Relaxed crystal structures

NaBaBO3 (C2/m), relaxed in r2SCAN+rVV10:
{"group": "C2/m", "cell": {"a": 9.536, "b": 5.54, "c": 6.099, "beta": 99.12}, "sites": [["Na", "2a", 0, 0, 0], ["Na", "2c", 0, 0, 0.5], ["Ba", "4i", 0.3344, 0, 0.2567], ["B", "4i", 0.3313, 0, 0.7484], ["O", "4i", 0.2, 0, 0.8187], ["O", "8j", 0.1027, 0.285, 0.2892]]}
